Relaxed structures from a DFT study of PhEt adsorbed on Mo(321)

They can include metastable forms and reference structures, such as a clean host or a free molecule. Learned potentials proposed many of the starting structures, and made any amorphous part.

A slab (C8H10Mo66), relaxed in rev-vdW-DF2 with the first 30 atoms held:
84
Lattice="9.9571 0 0 -1.9914 11.1768 0 0 0 27.5" pbc="T T F"
Mo 0 0 6
Mo 7.966 1.863 6
Mo 5.974 3.726 6
Mo 3.983 5.588 6
Mo 1.991 7.451 6
Mo 0 9.314 6
Mo 2.987 0.532 6.841
Mo 0.996 2.395 6.841
Mo 8.961 4.258 6.841
Mo 6.97 6.121 6.841
Mo 4.978 7.983 6.841
Mo 2.987 9.846 6.841
Mo 5.974 1.065 7.683
Mo 3.983 2.927 7.683
Mo 1.991 4.79 7.683
Mo 0 6.653 7.683
Mo 7.966 8.516 7.683
Mo 5.974 10.379 7.683
Mo 8.961 1.597 8.525
Mo 6.97 3.46 8.525
Mo 4.978 5.322 8.525
Mo 2.987 7.185 8.525
Mo 0.996 9.048 8.525
Mo -0.996 10.911 8.525
Mo 3.983 0.266 9.366
Mo 1.991 2.129 9.366
Mo 0 3.992 9.366
Mo 7.966 5.854 9.366
Mo 5.974 7.717 9.366
Mo 3.983 9.58 9.366
Mo 6.991 0.794 10.225
Mo 4.997 2.651 10.212
Mo 3.005 4.52 10.21
Mo 1.019 6.384 10.211
Mo -0.973 8.25 10.211
Mo 6.995 10.111 10.225
Mo 0.043 1.301 11.064
Mo 8.009 3.164 11.075
Mo 6.01 5.028 11.07
Mo 4.017 6.899 11.065
Mo 2.026 8.771 11.065
Mo 0.037 10.64 11.085
Mo 3.019 1.865 11.873
Mo 1.012 3.698 11.888
Mo -0.953 5.583 11.894
Mo 7.007 7.421 11.893
Mo 5.016 9.285 11.895
Mo 3.031 11.172 11.918
Mo 7.981 9.826 12.74
Mo 7.989 0.513 12.766
Mo 6 2.386 12.79
Mo 4.014 4.24 12.753
Mo 2.015 6.096 12.765
Mo 0.024 7.98 12.768
Mo 8.936 2.981 13.452
Mo 6.937 4.819 13.487
Mo 4.937 6.658 13.489
Mo 2.968 8.524 13.476
Mo 1.007 10.38 13.535
Mo 1.008 1.067 13.628
Mo -0.019 5.331 14.228
Mo 7.931 7.143 14.214
Mo 5.964 8.998 14.212
Mo 4.007 10.864 14.214
Mo 4.004 1.624 14.279
Mo 1.965 3.519 14.26
C -0.129 10.816 15.607
H -0.435 9.766 15.695
C 0.795 0.61 15.825
C 1.196 1.984 15.983
H 7.168 10.372 15.977
C 1.239 11.138 16.008
C 2.602 2.351 16.226
H 8.664 0.873 16.25
H 1.879 10.316 16.342
C 3.571 1.288 16.422
H 0.423 2.654 16.377
C 9.468 0.147 16.466
H 2.794 3.282 16.776
H 4.444 1.458 17.055
C 7.62 11.098 17.974
H -1.56 10.348 18.189
H 6.673 10.741 18.406
H -0.065 0.854 18.487

A slab (C8H10Mo66), relaxed in rev-vdW-DF2 with the first 30 atoms held:
84
Lattice="9.9571 0 0 -1.9914 11.1768 0 0 0 27.5" pbc="T T F"
Mo 0 0 6
Mo 7.966 1.863 6
Mo 5.974 3.726 6
Mo 3.983 5.588 6
Mo 1.991 7.451 6
Mo 0 9.314 6
Mo 2.987 0.532 6.841
Mo 0.996 2.395 6.841
Mo 8.961 4.258 6.841
Mo 6.97 6.121 6.841
Mo 4.978 7.983 6.841
Mo 2.987 9.846 6.841
Mo 5.974 1.065 7.683
Mo 3.983 2.927 7.683
Mo 1.991 4.79 7.683
Mo 0 6.653 7.683
Mo 7.966 8.516 7.683
Mo 5.974 10.379 7.683
Mo 8.961 1.597 8.525
Mo 6.97 3.46 8.525
Mo 4.978 5.322 8.525
Mo 2.987 7.185 8.525
Mo 0.996 9.048 8.525
Mo -0.996 10.911 8.525
Mo 3.983 0.266 9.366
Mo 1.991 2.129 9.366
Mo 0 3.992 9.366
Mo 7.966 5.854 9.366
Mo 5.974 7.717 9.366
Mo 3.983 9.58 9.366
Mo 6.994 0.799 10.219
Mo 5.002 2.664 10.215
Mo 3.006 4.522 10.228
Mo 1.014 6.379 10.219
Mo -0.971 8.244 10.204
Mo 6.986 10.102 10.211
Mo 6.007 5.037 11.044
Mo 4.015 6.891 11.041
Mo 0.034 1.308 11.066
Mo 7.994 3.187 11.089
Mo 2.043 8.752 11.072
Mo 0.039 10.613 11.068
Mo 3.023 1.831 11.899
Mo 1.037 3.704 11.903
Mo -0.952 5.574 11.926
Mo 6.981 7.431 11.873
Mo 4.998 9.303 11.882
Mo 3.026 11.172 11.893
Mo 4.011 4.232 12.741
Mo 7.988 0.497 12.768
Mo 6.001 2.409 12.785
Mo 2.044 6.097 12.786
Mo 0.056 7.964 12.769
Mo 7.971 9.812 12.763
Mo 0.957 1.071 13.483
Mo 8.954 2.916 13.485
Mo 5.062 6.687 13.535
Mo 2.998 8.563 13.46
Mo 0.951 10.397 13.487
Mo 6.92 4.792 13.641
Mo 3.938 1.561 14.222
Mo 1.982 3.411 14.216
Mo 8.104 7.255 14.24
Mo 3.936 10.902 14.206
Mo 0.006 5.253 14.252
Mo 5.957 9.007 14.326
C 5.64 5.607 15.65
C 5.518 7.074 15.847
C 6.894 4.915 15.872
H 4.734 5.031 15.858
C 8.095 5.722 16.102
C 6.744 7.829 16.224
H 6.007 9.94 16.213
H 6.866 3.893 16.261
H 4.589 7.367 16.349
H 8.987 5.184 16.484
C 7.971 7.107 16.455
H -1.143 7.625 16.922
C 6.585 9.193 16.867
H 7.577 9.655 16.982
H 4.8 8.796 18.072
C 5.823 9.177 18.197
H 5.758 10.192 18.615
H 6.343 8.533 18.921

A slab (C8H10Mo66), relaxed in rev-vdW-DF2 with the first 30 atoms held:
84
Lattice="9.9571 0 0 -1.9914 11.1768 0 0 0 27.5" pbc="T T F"
Mo 0 0 6
Mo 7.966 1.863 6
Mo 5.974 3.726 6
Mo 3.983 5.588 6
Mo 1.991 7.451 6
Mo 0 9.314 6
Mo 2.987 0.532 6.841
Mo 0.996 2.395 6.841
Mo 8.961 4.258 6.841
Mo 6.97 6.121 6.841
Mo 4.978 7.983 6.841
Mo 2.987 9.846 6.841
Mo 5.974 1.065 7.683
Mo 3.983 2.927 7.683
Mo 1.991 4.79 7.683
Mo 0 6.653 7.683
Mo 7.966 8.516 7.683
Mo 5.974 10.379 7.683
Mo 8.961 1.597 8.525
Mo 6.97 3.46 8.525
Mo 4.978 5.322 8.525
Mo 2.987 7.185 8.525
Mo 0.996 9.048 8.525
Mo -0.996 10.911 8.525
Mo 3.983 0.266 9.366
Mo 1.991 2.129 9.366
Mo 0 3.992 9.366
Mo 7.966 5.854 9.366
Mo 5.974 7.717 9.366
Mo 3.983 9.58 9.366
Mo 6.987 0.789 10.212
Mo 5.001 2.663 10.217
Mo 3.01 4.527 10.218
Mo 1.015 6.383 10.229
Mo -0.98 8.242 10.219
Mo 6.994 10.107 10.204
Mo 4.014 6.902 11.045
Mo 2.02 8.756 11.039
Mo 0.038 1.302 11.066
Mo 7.998 3.174 11.066
Mo 6.001 5.052 11.093
Mo 0.048 10.617 11.071
Mo 3.031 1.852 11.895
Mo 1.032 3.694 11.899
Mo -0.955 5.567 11.907
Mo 7.014 7.442 11.923
Mo 4.99 9.293 11.869
Mo 3.005 11.168 11.883
Mo 2.018 6.094 12.744
Mo 7.974 0.502 12.758
Mo 5.998 2.358 12.776
Mo 4.007 4.267 12.782
Mo 0.052 7.962 12.782
Mo 8.019 9.831 12.767
Mo 0.955 1.084 13.486
Mo 8.922 2.936 13.481
Mo 6.959 4.779 13.486
Mo 3.058 8.55 13.525
Mo 0.995 10.428 13.465
Mo 4.932 6.667 13.655
Mo 3.969 1.561 14.226
Mo 1.951 3.417 14.216
Mo -0.019 5.276 14.216
Mo 7.968 7.122 14.245
Mo 6.082 9.128 14.239
Mo 3.922 10.873 14.31
C 3.6 7.449 15.61
H 2.678 6.897 15.821
C 3.503 8.919 15.834
C 4.828 6.693 15.866
C 6.044 7.506 16.045
H 3.924 4.77 16.198
C 4.746 9.631 16.208
H 2.586 9.227 16.349
H 6.934 6.949 16.413
C 5.96 8.888 16.431
H 5.663 4.805 16.473
C 4.734 5.385 16.63
H 4.655 10.58 16.76
H 6.815 9.371 16.911
C 4.493 5.608 18.128
H 3.553 6.153 18.3
H 5.309 6.195 18.578
H 4.433 4.648 18.661

A slab (C8H10Mo66), relaxed in rev-vdW-DF2 with the first 30 atoms held:
84
Lattice="9.9571 0 0 -1.9914 11.1768 0 0 0 27.5" pbc="T T F"
Mo 0 0 6
Mo 7.966 1.863 6
Mo 5.974 3.726 6
Mo 3.983 5.588 6
Mo 1.991 7.451 6
Mo 0 9.314 6
Mo 2.987 0.532 6.841
Mo 0.996 2.395 6.841
Mo 8.961 4.258 6.841
Mo 6.97 6.121 6.841
Mo 4.978 7.983 6.841
Mo 2.987 9.846 6.841
Mo 5.974 1.065 7.683
Mo 3.983 2.927 7.683
Mo 1.991 4.79 7.683
Mo 0 6.653 7.683
Mo 7.966 8.516 7.683
Mo 5.974 10.379 7.683
Mo 8.961 1.597 8.525
Mo 6.97 3.46 8.525
Mo 4.978 5.322 8.525
Mo 2.987 7.185 8.525
Mo 0.996 9.048 8.525
Mo -0.996 10.911 8.525
Mo 3.983 0.266 9.366
Mo 1.991 2.129 9.366
Mo 0 3.992 9.366
Mo 7.966 5.854 9.366
Mo 5.974 7.717 9.366
Mo 3.983 9.58 9.366
Mo 6.995 0.792 10.204
Mo 4.995 2.652 10.213
Mo 3.01 4.525 10.217
Mo 1.018 6.389 10.216
Mo -0.977 8.247 10.228
Mo 6.986 10.104 10.221
Mo 2.022 8.762 11.044
Mo 0.029 10.616 11.041
Mo 0.049 1.301 11.07
Mo 8.004 3.164 11.065
Mo 6.008 5.037 11.065
Mo 4.011 6.912 11.09
Mo 3.004 1.852 11.883
Mo 1.04 3.716 11.895
Mo -0.959 5.557 11.899
Mo 7.011 7.43 11.904
Mo 5.018 9.303 11.927
Mo 2.999 11.155 11.871
Mo 0.025 7.957 12.745
Mo 8.015 0.52 12.771
Mo 5.984 2.365 12.755
Mo 4.009 4.223 12.773
Mo 2.016 6.13 12.786
Mo 8.012 9.823 12.786
Mo 0.996 1.113 13.464
Mo 8.923 2.947 13.484
Mo 6.934 4.802 13.481
Mo 4.969 6.643 13.486
Mo 1.073 10.408 13.534
Mo 2.936 8.519 13.631
Mo 1.977 3.429 14.226
Mo -0.041 5.281 14.217
Mo 7.954 7.136 14.218
Mo 5.973 8.986 14.247
Mo 4.1 10.996 14.245
Mo 3.921 1.565 14.304
C 1.677 9.339 15.648
C 1.548 10.807 15.837
C 2.94 8.663 15.868
H 0.778 8.757 15.868
C 4.135 9.48 16.111
C 4.774 0.372 16.202
H 2.922 7.642 16.259
H 0.63 11.105 16.356
H 5.028 8.939 16.491
C 4.024 10.864 16.474
H 4.654 1.341 16.72
H 7.153 1.452 16.931
H 6.103 11.138 16.937
C 7.12 0.39 17.228
C 6.926 0.27 18.747
H 5.972 0.718 19.061
H 4.931 10.393 19.061
H 7.737 0.785 19.282

A slab (C8H10Mo66), relaxed in rev-vdW-DF2 with the first 30 atoms held:
84
Lattice="9.9571 0 0 -1.9914 11.1768 0 0 0 27.5" pbc="T T F"
Mo 0 0 6
Mo 7.966 1.863 6
Mo 5.974 3.726 6
Mo 3.983 5.588 6
Mo 1.991 7.451 6
Mo 0 9.314 6
Mo 2.987 0.532 6.841
Mo 0.996 2.395 6.841
Mo 8.961 4.258 6.841
Mo 6.97 6.121 6.841
Mo 4.978 7.983 6.841
Mo 2.987 9.846 6.841
Mo 5.974 1.065 7.683
Mo 3.983 2.927 7.683
Mo 1.991 4.79 7.683
Mo 0 6.653 7.683
Mo 7.966 8.516 7.683
Mo 5.974 10.379 7.683
Mo 8.961 1.597 8.525
Mo 6.97 3.46 8.525
Mo 4.978 5.322 8.525
Mo 2.987 7.185 8.525
Mo 0.996 9.048 8.525
Mo -0.996 10.911 8.525
Mo 3.983 0.266 9.366
Mo 1.991 2.129 9.366
Mo 0 3.992 9.366
Mo 7.966 5.854 9.366
Mo 5.974 7.717 9.366
Mo 3.983 9.58 9.366
Mo 6.993 0.796 10.211
Mo 5.001 2.663 10.212
Mo 3.013 4.522 10.225
Mo 1.017 6.381 10.223
Mo -0.976 8.239 10.212
Mo 6.987 10.109 10.209
Mo 0.033 1.311 11.065
Mo 8 3.183 11.066
Mo 6.01 5.054 11.088
Mo 4.027 6.89 11.067
Mo 2.036 8.752 11.075
Mo 0.037 10.616 11.068
Mo 3.025 1.833 11.893
Mo 1.034 3.695 11.894
Mo -0.952 5.582 11.915
Mo 7.002 7.454 11.873
Mo 4.995 9.286 11.892
Mo 3.03 11.171 11.895
Mo 3.996 4.24 12.745
Mo 7.988 0.51 12.763
Mo 5.997 2.394 12.769
Mo 2.015 6.099 12.763
Mo 0.027 7.974 12.784
Mo 7.998 9.83 12.75
Mo 0.954 1.066 13.488
Mo 8.941 2.939 13.476
Mo 6.972 4.796 13.538
Mo 2.964 8.57 13.457
Mo 0.962 10.409 13.485
Mo 4.99 6.666 13.644
Mo 3.948 1.556 14.214
Mo 1.978 3.406 14.21
Mo 0.026 5.271 14.211
Mo 3.967 10.922 14.227
Mo 7.994 7.212 14.272
Mo 5.956 9.114 14.262
C 5.83 5.256 15.598
H 5.503 4.214 15.701
H 2.117 7.254 15.827
C 4.785 6.247 15.861
H 3.127 4.905 15.974
C 7.21 5.545 15.995
C 5.226 7.609 16.007
C 6.643 7.946 16.226
H 7.832 4.707 16.324
C 7.586 6.86 16.415
H 4.484 8.311 16.398
C 3.531 5.762 16.56
C 2.433 6.792 16.781
H 6.862 8.875 16.77
H 8.467 7.006 17.043
H 1.544 6.309 17.218
H 3.834 5.335 17.537
H 2.743 7.593 17.469
